Relaxed surfaces of PdCrTiO6 (P42nm)

Miller indices refer to the conventional cell with roughly a = 4.6 Å, c = 9.1 Å. A slab's termination, or an adsorbate's site, needn't be the most stable one. Unless it was free, the lattice is the bulk crystal's, which may come from another functional.

A (100) slab (8 Cr, 48 O, 8 Pd and 8 Ti atoms, net moment 12 μB), relaxed in r2SCAN+U:
72
Lattice="-9.0334 0 0 -4.5167 -8.9849 0 0 0 23.3142" pbc="T T F"
O -9.662 -1.581 6.009
O -5.134 -1.561 6.01
O -9.62 -7.284 6.084
O -5.188 -7.305 6.113
O -9.732 -4.62 6.121
O -5.234 -4.586 6.12
Pd -13.434 -8.979 6.992
Pd -8.886 -8.932 6.953
Cr -4.792 -5.955 7.011
Ti -9.232 -2.977 7.022
Cr -9.245 -5.965 7.124
Ti -4.68 -2.912 7.063
O -8.055 -4.551 7.708
O -3.54 -4.534 7.662
O -12.595 -7.305 7.797
O -8.055 -7.287 7.781
O -8.022 -1.59 7.82
O -3.495 -1.564 7.831
O -10.403 -6.019 8.394
O -10.43 -2.978 8.424
O -5.913 -2.965 8.428
O -5.942 -8.982 8.451
O -5.815 -6.013 8.473
O -5.968 -0.026 8.459
Pd -2.383 -4.511 9.245
Ti -11.429 -7.608 9.266
Ti -6.846 -7.564 9.274
Pd -6.879 -4.504 9.27
Cr -6.849 -1.485 9.27
Cr -2.333 -1.484 9.287
O -7.817 -8.983 10.032
O -3.291 -2.961 10.059
O -7.798 -2.939 10.098
O -7.838 -0.02 10.062
O -7.821 -6.012 10.16
O -3.326 -6.014 10.153
O -10.056 -7.431 10.716
O -5.563 -1.52 10.653
O -1.068 -1.522 10.66
O -5.55 -7.453 10.755
O -10.096 -4.513 10.752
O -5.559 -4.491 10.782
Cr -9.108 -5.977 11.544
Cr -4.592 -5.976 11.527
Ti -9.17 -3.116 11.547
Ti -4.587 -3.072 11.54
Pd -4.621 -0.012 11.544
Pd -0.124 -0.018 11.569
O -3.556 -1.521 12.341
O -12.689 -7.47 12.39
O -8.171 -7.458 12.386
O -8.227 -4.519 12.355
O -3.683 -4.489 12.362
O -8.144 -1.526 12.42
O -10.28 -6.083 12.994
O -5.753 -6.057 12.983
O -10.337 -2.812 13.017
O -5.796 -2.795 13.032
O -5.797 -0.059 13.106
O -1.281 -0.042 13.152
Cr -6.987 -1.472 13.69
Ti -11.491 -7.47 13.792
Ti -6.938 -7.405 13.75
Pd -11.175 -4.487 13.822
Cr -2.534 -1.462 13.803
Pd -6.627 -4.439 13.861
O -7.361 -2.792 14.73
O -2.93 -2.812 14.701
O -7.474 -0.128 14.692
O -2.977 -0.093 14.694
O -11.921 -6.073 14.804
O -7.391 -6.054 14.804

A (100) slab with CO added as an adsorbate (1 C, 8 Cr, 49 O, 8 Pd and 8 Ti atoms, net moment 14 μB), relaxed in r2SCAN+U with the first 24 atoms held:
74
Lattice="-9.0334 0 0 -4.5167 -8.9849 0 0 0 23.3142" pbc="T T F"
O -9.662 -1.581 6.009
O -5.134 -1.561 6.01
O -9.62 -7.284 6.084
O -5.188 -7.305 6.113
O -9.732 -4.62 6.121
O -5.234 -4.586 6.12
Pd -13.434 -8.979 6.992
Pd -8.886 -8.932 6.953
Cr -4.792 -5.955 7.011
Ti -9.232 -2.977 7.022
Cr -9.245 -5.965 7.124
Ti -4.68 -2.912 7.063
O -8.055 -4.551 7.708
O -3.54 -4.534 7.662
O -12.595 -7.305 7.797
O -8.055 -7.287 7.781
O -8.022 -1.59 7.82
O -3.495 -1.564 7.831
O -10.403 -6.019 8.394
O -10.43 -2.978 8.424
O -5.913 -2.965 8.428
O -5.942 -8.982 8.451
O -5.815 -6.013 8.473
O -5.968 -0.026 8.459
Ti -11.413 -7.62 9.277
Ti -6.889 -7.525 9.3
Pd -6.875 -4.502 9.263
Pd -2.378 -4.507 9.25
Cr -6.868 -1.492 9.265
Cr -2.314 -1.463 9.271
O -7.815 -8.982 10.038
O -7.801 -6.023 10.129
O -3.285 -2.959 10.061
O -7.808 -2.939 10.097
O -7.855 -0.022 10.055
O -3.328 -6.006 10.16
O -10.085 -7.453 10.723
O -5.574 -1.532 10.66
O -1.066 -1.523 10.681
O -5.559 -7.441 10.764
O -10.095 -4.492 10.789
O -5.56 -4.482 10.777
Cr -4.591 -5.965 11.513
Ti -4.58 -3.063 11.506
Pd -4.638 -0.025 11.538
Cr -9.11 -5.989 11.582
Ti -9.166 -3.127 11.569
Pd -0.139 -0.001 11.563
O -12.712 -7.454 12.39
O -8.185 -7.494 12.395
O -3.713 -4.48 12.385
O -8.132 -4.435 12.445
O -8.146 -1.493 12.405
O -3.575 -1.532 12.357
O -5.811 -6.061 12.98
O -5.826 -2.786 13.043
O -10.303 -6.103 13.111
O -10.327 -2.804 13.072
O -5.828 -0.056 13.085
O -1.299 -0.024 13.143
Ti -6.969 -7.442 13.73
Cr -7.006 -1.441 13.656
Ti -11.523 -7.414 13.804
Cr -2.54 -1.474 13.804
Pd -11.217 -4.479 13.862
Pd -6.682 -4.426 13.864
O -7.462 -2.758 14.724
O -2.982 -2.806 14.714
O -7.437 -0.117 14.713
O -2.971 -0.096 14.712
O -7.473 -6.046 14.781
O -3.04 -6.044 14.813
C -5.482 -4.414 15.381
O -4.969 -4.376 16.377

A (100) slab with CO added as an adsorbate (1 C, 8 Cr, 49 O, 8 Pd and 8 Ti atoms, net moment 12 μB), relaxed in r2SCAN+U with the first 24 atoms held:
74
Lattice="-9.0334 0 0 -4.5167 -8.9849 0 0 0 23.3142" pbc="T T F"
O -9.662 -1.581 6.009
O -5.134 -1.561 6.01
O -9.62 -7.284 6.084
O -5.188 -7.305 6.113
O -9.732 -4.62 6.121
O -5.234 -4.586 6.12
Pd -13.434 -8.979 6.992
Pd -8.886 -8.932 6.953
Cr -4.792 -5.955 7.011
Ti -9.232 -2.977 7.022
Cr -9.245 -5.965 7.124
Ti -4.68 -2.912 7.063
O -8.055 -4.551 7.708
O -3.54 -4.534 7.662
O -12.595 -7.305 7.797
O -8.055 -7.287 7.781
O -8.022 -1.59 7.82
O -3.495 -1.564 7.831
O -10.403 -6.019 8.394
O -10.43 -2.978 8.424
O -5.913 -2.965 8.428
O -5.942 -8.982 8.451
O -5.815 -6.013 8.473
O -5.968 -0.026 8.459
Ti -11.435 -7.598 9.283
Ti -6.873 -7.525 9.304
Pd -6.873 -4.512 9.259
Pd -2.384 -4.506 9.253
Cr -6.844 -1.476 9.251
Cr -2.325 -1.465 9.271
O -7.814 -8.975 10.037
O -7.803 -6.027 10.133
O -3.298 -2.954 10.072
O -7.796 -2.948 10.091
O -7.841 -0.027 10.054
O -3.322 -6.012 10.17
O -10.093 -7.445 10.721
O -5.558 -1.525 10.66
O -1.074 -1.525 10.674
O -5.538 -7.449 10.766
O -10.111 -4.491 10.765
O -5.555 -4.511 10.793
Pd -9.158 -8.975 11.531
Ti -9.123 -3.138 11.507
Ti -4.624 -3.108 11.503
Cr -9.123 -5.973 11.583
Cr -4.577 -5.997 11.583
Pd -0.122 -0.028 11.557
O -12.698 -7.492 12.398
O -8.185 -7.464 12.414
O -8.229 -4.461 12.405
O -3.629 -4.467 12.424
O -8.155 -1.533 12.432
O -3.614 -1.488 12.371
O -5.755 -6.073 13.012
O -10.37 -2.811 13.048
O -5.786 -2.796 13.029
O -10.355 -6.105 13.085
O -1.299 -0.056 13.117
O -5.831 -0.039 13.083
Cr -2.501 -1.452 13.647
Cr -6.979 -1.474 13.679
Ti -11.53 -7.466 13.807
Ti -6.983 -7.44 13.803
Pd -11.25 -4.449 13.886
Pd -6.616 -4.441 13.871
O -7.354 -2.794 14.737
O -3.002 -2.752 14.704
O -7.453 -0.136 14.715
O -2.952 -0.122 14.696
O -7.42 -6.043 14.815
O -3.059 -6.043 14.797
C -10.028 -4.411 15.376
O -9.45 -4.379 16.335

A (100) slab (8 Cr, 48 O, 8 Pd and 8 Ti atoms, net moment 8 μB), relaxed in r2SCAN+U with the first 24 atoms held:
72
Lattice="-9.0334 0 0 -4.5167 -8.9849 0 0 0 23.3142" pbc="T T F"
O -9.662 -1.581 6.009
O -5.134 -1.561 6.01
O -9.62 -7.284 6.084
O -5.188 -7.305 6.113
O -9.732 -4.62 6.121
O -5.234 -4.586 6.12
Pd -13.434 -8.979 6.992
Pd -8.886 -8.932 6.953
Cr -4.792 -5.955 7.011
Ti -9.232 -2.977 7.022
Cr -9.245 -5.965 7.124
Ti -4.68 -2.912 7.063
O -8.055 -4.551 7.708
O -3.54 -4.534 7.662
O -12.595 -7.305 7.797
O -8.055 -7.287 7.781
O -8.022 -1.59 7.82
O -3.495 -1.564 7.831
O -10.403 -6.019 8.394
O -10.43 -2.978 8.424
O -5.913 -2.965 8.428
O -5.942 -8.982 8.451
O -5.815 -6.013 8.473
O -5.968 -0.026 8.459
Pd -2.383 -4.505 9.249
Cr -6.837 -1.468 9.248
Ti -11.447 -7.582 9.279
Ti -6.865 -7.542 9.31
Pd -6.879 -4.509 9.262
Cr -2.3 -1.455 9.252
O -7.81 -8.973 10.043
O -7.792 -2.941 10.087
O -3.28 -2.939 10.074
O -7.831 -0.011 10.058
O -7.823 -6.015 10.153
O -3.314 -6.014 10.163
O -10.05 -7.431 10.72
O -5.562 -1.515 10.652
O -1.048 -1.513 10.656
O -5.531 -7.444 10.753
O -10.096 -4.509 10.754
O -5.573 -4.504 10.773
Ti -9.141 -3.117 11.502
Ti -4.625 -3.1 11.499
Pd -4.621 -0.003 11.542
Cr -9.122 -5.983 11.58
Cr -4.579 -5.971 11.588
Pd -0.106 -0.012 11.567
O -8.22 -4.516 12.349
O -12.679 -7.467 12.411
O -8.168 -7.463 12.399
O -3.697 -4.503 12.356
O -8.139 -1.526 12.417
O -3.619 -1.514 12.404
O -10.281 -6.076 12.995
O -5.759 -6.074 13
O -10.328 -2.812 13.005
O -5.805 -2.812 13.012
O -5.803 -0.053 13.102
O -1.282 -0.053 13.126
Cr -6.98 -1.473 13.687
Cr -2.473 -1.468 13.69
Ti -11.483 -7.464 13.821
Ti -6.971 -7.453 13.808
Pd -6.634 -4.45 13.857
Pd -11.152 -4.449 13.855
O -7.349 -2.794 14.727
O -2.834 -2.791 14.726
O -7.475 -0.133 14.694
O -2.979 -0.128 14.683
O -11.91 -6.057 14.811
O -7.403 -6.057 14.807

A (100) slab with H2O added as an adsorbate (8 Cr, 2 H, 49 O, 8 Pd and 8 Ti atoms, net moment 12 μB), relaxed in r2SCAN+U with the first 24 atoms held:
75
Lattice="-9.0334 0 0 -4.5167 -8.9849 0 0 0 23.3142" pbc="T T F"
O -9.662 -1.581 6.009
O -5.134 -1.561 6.01
O -9.62 -7.284 6.084
O -5.188 -7.305 6.113
O -9.732 -4.62 6.121
O -5.234 -4.586 6.12
Pd -13.434 -8.979 6.992
Pd -8.886 -8.932 6.953
Cr -4.792 -5.955 7.011
Ti -9.232 -2.977 7.022
Cr -9.245 -5.965 7.124
Ti -4.68 -2.912 7.063
O -8.055 -4.551 7.708
O -3.54 -4.534 7.662
O -12.595 -7.305 7.797
O -8.055 -7.287 7.781
O -8.022 -1.59 7.82
O -3.495 -1.564 7.831
O -10.403 -6.019 8.394
O -10.43 -2.978 8.424
O -5.913 -2.965 8.428
O -5.942 -8.982 8.451
O -5.815 -6.013 8.473
O -5.968 -0.026 8.459
Pd -2.386 -4.511 9.242
Ti -11.429 -7.6 9.272
Ti -6.842 -7.56 9.285
Pd -6.876 -4.508 9.269
Cr -6.849 -1.482 9.26
Cr -2.331 -1.481 9.289
O -7.813 -8.976 10.042
O -3.291 -2.958 10.057
O -7.79 -2.939 10.089
O -7.832 -0.015 10.073
O -7.82 -6.014 10.161
O -3.319 -6.02 10.161
O -5.559 -1.525 10.649
O -10.06 -7.425 10.707
O -10.093 -4.514 10.733
O -1.054 -1.511 10.65
O -5.531 -7.453 10.772
O -5.549 -4.512 10.782
Cr -9.125 -5.97 11.543
Ti -9.173 -3.112 11.515
Ti -4.618 -3.081 11.517
Pd -4.634 -0.014 11.544
Cr -4.561 -6.003 11.564
Pd -0.095 -0.009 11.585
O -8.237 -4.51 12.347
O -3.558 -1.509 12.335
O -12.662 -7.476 12.441
O -8.187 -7.448 12.376
O -3.68 -4.474 12.362
O -8.149 -1.539 12.406
O -5.752 -6.053 12.999
O -10.313 -6.044 12.98
O -10.362 -2.804 12.964
O -5.801 -2.808 13.024
O -5.836 -0.088 13.08
O -1.285 -0.052 13.162
Ti -6.951 -7.398 13.737
Cr -7.001 -1.463 13.678
Pd -11.21 -4.434 13.795
Cr -2.516 -1.416 13.759
Ti -11.422 -7.431 13.942
Pd -6.649 -4.433 13.859
O -3.092 -0.011 14.642
O -7.361 -2.789 14.731
O -2.92 -2.723 14.697
O -7.551 -0.144 14.666
O -7.468 -6.057 14.804
O -12.03 -5.978 14.762
H -9.223 -8.304 15.221
O -9.834 -7.555 15.372
H -9.242 -6.78 15.409

A (100) slab with H2O added as an adsorbate (8 Cr, 2 H, 49 O, 8 Pd and 8 Ti atoms, net moment 12 μB), relaxed in r2SCAN+U with the first 24 atoms held:
75
Lattice="-9.0334 0 0 -4.5167 -8.9849 0 0 0 23.3142" pbc="T T F"
O -9.662 -1.581 6.009
O -5.134 -1.561 6.01
O -9.62 -7.284 6.084
O -5.188 -7.305 6.113
O -9.732 -4.62 6.121
O -5.234 -4.586 6.12
Pd -13.434 -8.979 6.992
Pd -8.886 -8.932 6.953
Cr -4.792 -5.955 7.011
Ti -9.232 -2.977 7.022
Cr -9.245 -5.965 7.124
Ti -4.68 -2.912 7.063
O -8.055 -4.551 7.708
O -3.54 -4.534 7.662
O -12.595 -7.305 7.797
O -8.055 -7.287 7.781
O -8.022 -1.59 7.82
O -3.495 -1.564 7.831
O -10.403 -6.019 8.394
O -10.43 -2.978 8.424
O -5.913 -2.965 8.428
O -5.942 -8.982 8.451
O -5.815 -6.013 8.473
O -5.968 -0.026 8.459
Pd -2.384 -4.516 9.25
Ti -11.415 -7.58 9.263
Ti -6.845 -7.557 9.277
Pd -6.882 -4.503 9.271
Cr -6.846 -1.491 9.272
Cr -2.33 -1.48 9.276
O -7.84 -0.005 10.044
O -3.289 0.001 10.037
O -3.281 -2.961 10.056
O -7.809 -2.943 10.095
O -7.807 -6.019 10.169
O -3.336 -6.021 10.16
O -1.052 -1.525 10.646
O -5.548 -7.454 10.75
O -10.032 -7.429 10.733
O -5.558 -1.516 10.651
O -10.099 -4.539 10.763
O -5.562 -4.474 10.772
Ti -9.211 -3.135 11.544
Ti -4.586 -3.055 11.513
Pd -0.092 -0.019 11.52
Pd -9.104 -8.98 11.563
Cr -9.061 -6.018 11.588
Cr -4.629 -5.962 11.552
O -3.533 -1.53 12.317
O -12.713 -7.46 12.394
O -8.127 -7.473 12.435
O -8.226 -4.505 12.351
O -3.701 -4.489 12.362
O -8.122 -1.529 12.374
O -10.269 -6.101 13.017
O -5.839 -5.994 12.97
O -5.774 -2.763 13.037
O -10.355 -2.836 13.054
O -1.238 -0.117 13.149
O -5.788 -0.038 13.11
Cr -6.97 -1.439 13.639
Ti -11.502 -7.459 13.79
Pd -11.197 -4.522 13.833
Pd -6.678 -4.352 13.849
H -5.116 -8.966 13.888
Cr -2.625 -1.557 13.855
Ti -6.894 -7.245 14.035
O -3.11 -0.193 14.628
O -7.529 -0.115 14.648
O -3.019 -2.905 14.74
O -7.377 -2.725 14.721
O -11.942 -6.088 14.835
O -7.618 -5.857 14.808
O -5.505 -7.666 15.211
H -5.072 -7.028 15.785

A (100) slab with H2O added as an adsorbate (8 Cr, 2 H, 49 O, 8 Pd and 8 Ti atoms, net moment 14 μB), relaxed in r2SCAN+U with the first 24 atoms held:
75
Lattice="-9.0334 0 0 -4.5167 -8.9849 0 0 0 23.3142" pbc="T T F"
O -9.662 -1.581 6.009
O -5.134 -1.561 6.01
O -9.62 -7.284 6.084
O -5.188 -7.305 6.113
O -9.732 -4.62 6.121
O -5.234 -4.586 6.12
Pd -13.434 -8.979 6.992
Pd -8.886 -8.932 6.953
Cr -4.792 -5.955 7.011
Ti -9.232 -2.977 7.022
Cr -9.245 -5.965 7.124
Ti -4.68 -2.912 7.063
O -8.055 -4.551 7.708
O -3.54 -4.534 7.662
O -12.595 -7.305 7.797
O -8.055 -7.287 7.781
O -8.022 -1.59 7.82
O -3.495 -1.564 7.831
O -10.403 -6.019 8.394
O -10.43 -2.978 8.424
O -5.913 -2.965 8.428
O -5.942 -8.982 8.451
O -5.815 -6.013 8.473
O -5.968 -0.026 8.459
Ti -11.422 -7.604 9.279
Ti -6.889 -7.525 9.3
Pd -6.88 -4.511 9.257
Pd -2.377 -4.505 9.257
Cr -6.853 -1.479 9.256
Cr -2.319 -1.466 9.269
O -7.813 -8.983 10.04
O -7.843 -0.022 10.048
O -7.804 -6.026 10.135
O -3.292 -2.952 10.065
O -7.804 -2.948 10.099
O -3.323 -6.011 10.164
O -5.574 -1.519 10.65
O -10.087 -7.447 10.734
O -1.063 -1.535 10.683
O -5.546 -7.452 10.752
O -10.094 -4.483 10.805
O -5.576 -4.51 10.77
Cr -4.604 -5.989 11.53
Ti -9.123 -3.127 11.55
Ti -4.621 -3.103 11.486
Pd -4.643 -0.007 11.537
Cr -9.108 -5.989 11.608
Pd -0.124 -0.015 11.552
O -12.705 -7.467 12.392
O -8.181 -7.495 12.412
O -3.709 -4.483 12.36
O -8.143 -1.502 12.409
O -3.604 -1.52 12.374
O -8.134 -4.437 12.469
O -5.793 -6.077 12.987
O -5.806 -2.792 13.018
O -10.312 -6.099 13.136
O -10.298 -2.8 13.109
O -5.831 -0.034 13.091
O -1.304 -0.044 13.103
Cr -2.488 -1.478 13.669
Cr -6.997 -1.443 13.674
Ti -6.991 -7.468 13.797
Ti -11.527 -7.401 13.798
Pd -6.655 -4.437 13.836
Pd -11.231 -4.445 13.875
O -7.39 -2.777 14.711
O -3.039 -2.804 14.687
O -7.457 -0.117 14.702
O -2.903 -0.137 14.724
O -7.452 -6.025 14.759
O -3.134 -6.015 14.792
H -4.515 -5.182 15.069
H -4.636 -3.622 15.128
O -5.18 -4.438 15.236

A (100) slab with H2O added as an adsorbate (8 Cr, 2 H, 49 O, 8 Pd and 8 Ti atoms, net moment 12 μB), relaxed in r2SCAN+U with the first 24 atoms held:
75
Lattice="-9.0334 0 0 -4.5167 -8.9849 0 0 0 23.3142" pbc="T T F"
O -9.662 -1.581 6.009
O -5.134 -1.561 6.01
O -9.62 -7.284 6.084
O -5.188 -7.305 6.113
O -9.732 -4.62 6.121
O -5.234 -4.586 6.12
Pd -13.434 -8.979 6.992
Pd -8.886 -8.932 6.953
Cr -4.792 -5.955 7.011
Ti -9.232 -2.977 7.022
Cr -9.245 -5.965 7.124
Ti -4.68 -2.912 7.063
O -8.055 -4.551 7.708
O -3.54 -4.534 7.662
O -12.595 -7.305 7.797
O -8.055 -7.287 7.781
O -8.022 -1.59 7.82
O -3.495 -1.564 7.831
O -10.403 -6.019 8.394
O -10.43 -2.978 8.424
O -5.913 -2.965 8.428
O -5.942 -8.982 8.451
O -5.815 -6.013 8.473
O -5.968 -0.026 8.459
Pd -2.379 -4.508 9.239
Cr -6.813 -1.441 9.23
Ti -6.833 -7.559 9.292
Ti -11.501 -7.529 9.315
Pd -6.877 -4.504 9.27
Cr -2.346 -1.482 9.276
O -3.3 -0.001 10.032
O -3.298 -2.961 10.08
O -7.791 -2.933 10.082
O -7.833 -0.004 10.059
O -7.82 -6.012 10.162
O -3.296 -6.018 10.15
O -10.047 -7.43 10.713
O -10.094 -4.511 10.738
O -5.556 -1.529 10.679
O -1.069 -1.52 10.658
O -5.567 -7.456 10.778
O -5.58 -4.484 10.825
Pd -9.145 -8.982 11.533
Cr -9.115 -5.981 11.548
Ti -9.14 -3.117 11.458
Ti -4.616 -3.114 11.54
Cr -4.59 -5.987 11.637
Pd -0.128 -0.017 11.561
O -8.237 -4.508 12.342
O -12.691 -7.504 12.421
O -8.18 -7.456 12.393
O -8.127 -1.527 12.389
O -3.629 -1.494 12.403
O -3.622 -4.429 12.472
O -10.313 -6.079 12.975
O -10.326 -2.798 13
O -5.803 -2.814 13.1
O -5.822 -0.046 13.079
O -1.311 -0.042 13.117
O -5.779 -6.107 13.168
Cr -6.99 -1.489 13.654
Cr -2.486 -1.444 13.672
Ti -11.504 -7.488 13.811
Ti -7.011 -7.405 13.81
Pd -11.17 -4.439 13.827
Pd -6.708 -4.452 13.897
O -7.532 -2.804 14.69
O -2.866 -2.781 14.707
O -7.423 -0.144 14.72
O -2.963 -0.124 14.697
O -11.954 -6.031 14.759
O -7.658 -6.02 14.797
H -9.027 -5.182 15.069
H -9.149 -3.623 15.117
O -9.693 -4.436 15.225

A (100) slab (8 Cr, 48 O, 8 Pd and 8 Ti atoms, net moment 10 μB), relaxed in r2SCAN+U with the first 24 atoms held:
72
Lattice="-9.0334 0 0 -4.5167 -8.9849 0 0 0 23.3142" pbc="T T F"
O -9.662 -1.581 6.009
O -5.134 -1.561 6.01
O -9.62 -7.284 6.084
O -5.188 -7.305 6.113
O -9.732 -4.62 6.121
O -5.234 -4.586 6.12
Pd -13.434 -8.979 6.992
Pd -8.886 -8.932 6.953
Cr -4.792 -5.955 7.011
Ti -9.232 -2.977 7.022
Cr -9.245 -5.965 7.124
Ti -4.68 -2.912 7.063
O -8.055 -4.551 7.708
O -3.54 -4.534 7.662
O -12.595 -7.305 7.797
O -8.055 -7.287 7.781
O -8.022 -1.59 7.82
O -3.495 -1.564 7.831
O -10.403 -6.019 8.394
O -10.43 -2.978 8.424
O -5.913 -2.965 8.428
O -5.942 -8.982 8.451
O -5.815 -6.013 8.473
O -5.968 -0.026 8.459
Pd -2.373 -4.5 9.243
Cr -6.82 -1.443 9.235
Ti -6.852 -7.561 9.305
Ti -11.485 -7.546 9.305
Pd -6.881 -4.504 9.264
Cr -2.317 -1.463 9.253
O -7.824 -8.977 10.043
O -3.28 -6.022 10.133
O -7.79 -2.933 10.091
O -3.291 -2.936 10.071
O -7.838 -0.004 10.062
O -7.828 -6.006 10.161
O -10.05 -7.44 10.734
O -5.559 -1.505 10.681
O -1.057 -1.522 10.661
O -5.564 -7.479 10.765
O -10.088 -4.496 10.755
O -5.586 -4.495 10.785
Ti -9.122 -3.1 11.493
Ti -4.632 -3.12 11.505
Pd -9.136 -8.975 11.556
Cr -9.108 -5.968 11.559
Cr -4.589 -5.991 11.57
Pd -0.119 -0.028 11.573
O -12.688 -7.491 12.426
O -8.169 -7.439 12.404
O -8.232 -4.486 12.37
O -3.676 -4.432 12.392
O -8.121 -1.525 12.418
O -3.594 -1.504 12.436
O -10.281 -6.066 12.989
O -10.331 -2.754 13.04
O -5.777 -6.07 13.093
O -5.803 -2.802 13.069
O -1.306 -0.068 13.129
O -5.788 -0.04 13.126
Cr -6.978 -1.473 13.695
Cr -2.518 -1.492 13.738
Ti -11.489 -7.478 13.809
Ti -6.928 -7.352 13.773
Pd -11.161 -4.473 13.827
Pd -6.671 -4.432 13.916
O -7.403 -2.772 14.746
O -2.918 -2.788 14.7
O -2.933 -0.201 14.694
O -7.459 -0.118 14.714
O -7.491 -6.062 14.839
O -11.892 -6.044 14.809
